Relaxed surfaces of GeSb2Te (P63mc)

Miller indices refer to the conventional cell with roughly a = 4.2 Å, c = 16.0 Å. A slab's termination, or an adsorbate's site, needn't be the most stable one. Unless it was free, the lattice is the bulk crystal's, which may come from another functional.

A (0001) slab (2 Ge, 4 Sb and 2 Te atoms), relaxed in r2SCAN+rVV10 with the first 4 atoms held:
8
Lattice="4.1463 0 0 -2.0731 3.5908 0 0 0 27.5272" pbc="T T F"
Sb 0 0 10.638
Sb 0 2.394 12.235
Te 2.073 1.197 15.292
Ge 0 2.394 16.711
Te 0 2.394 7.14
Ge 2.073 1.197 8.548
Sb 0 0 18.796
Sb 2.073 1.197 20.391
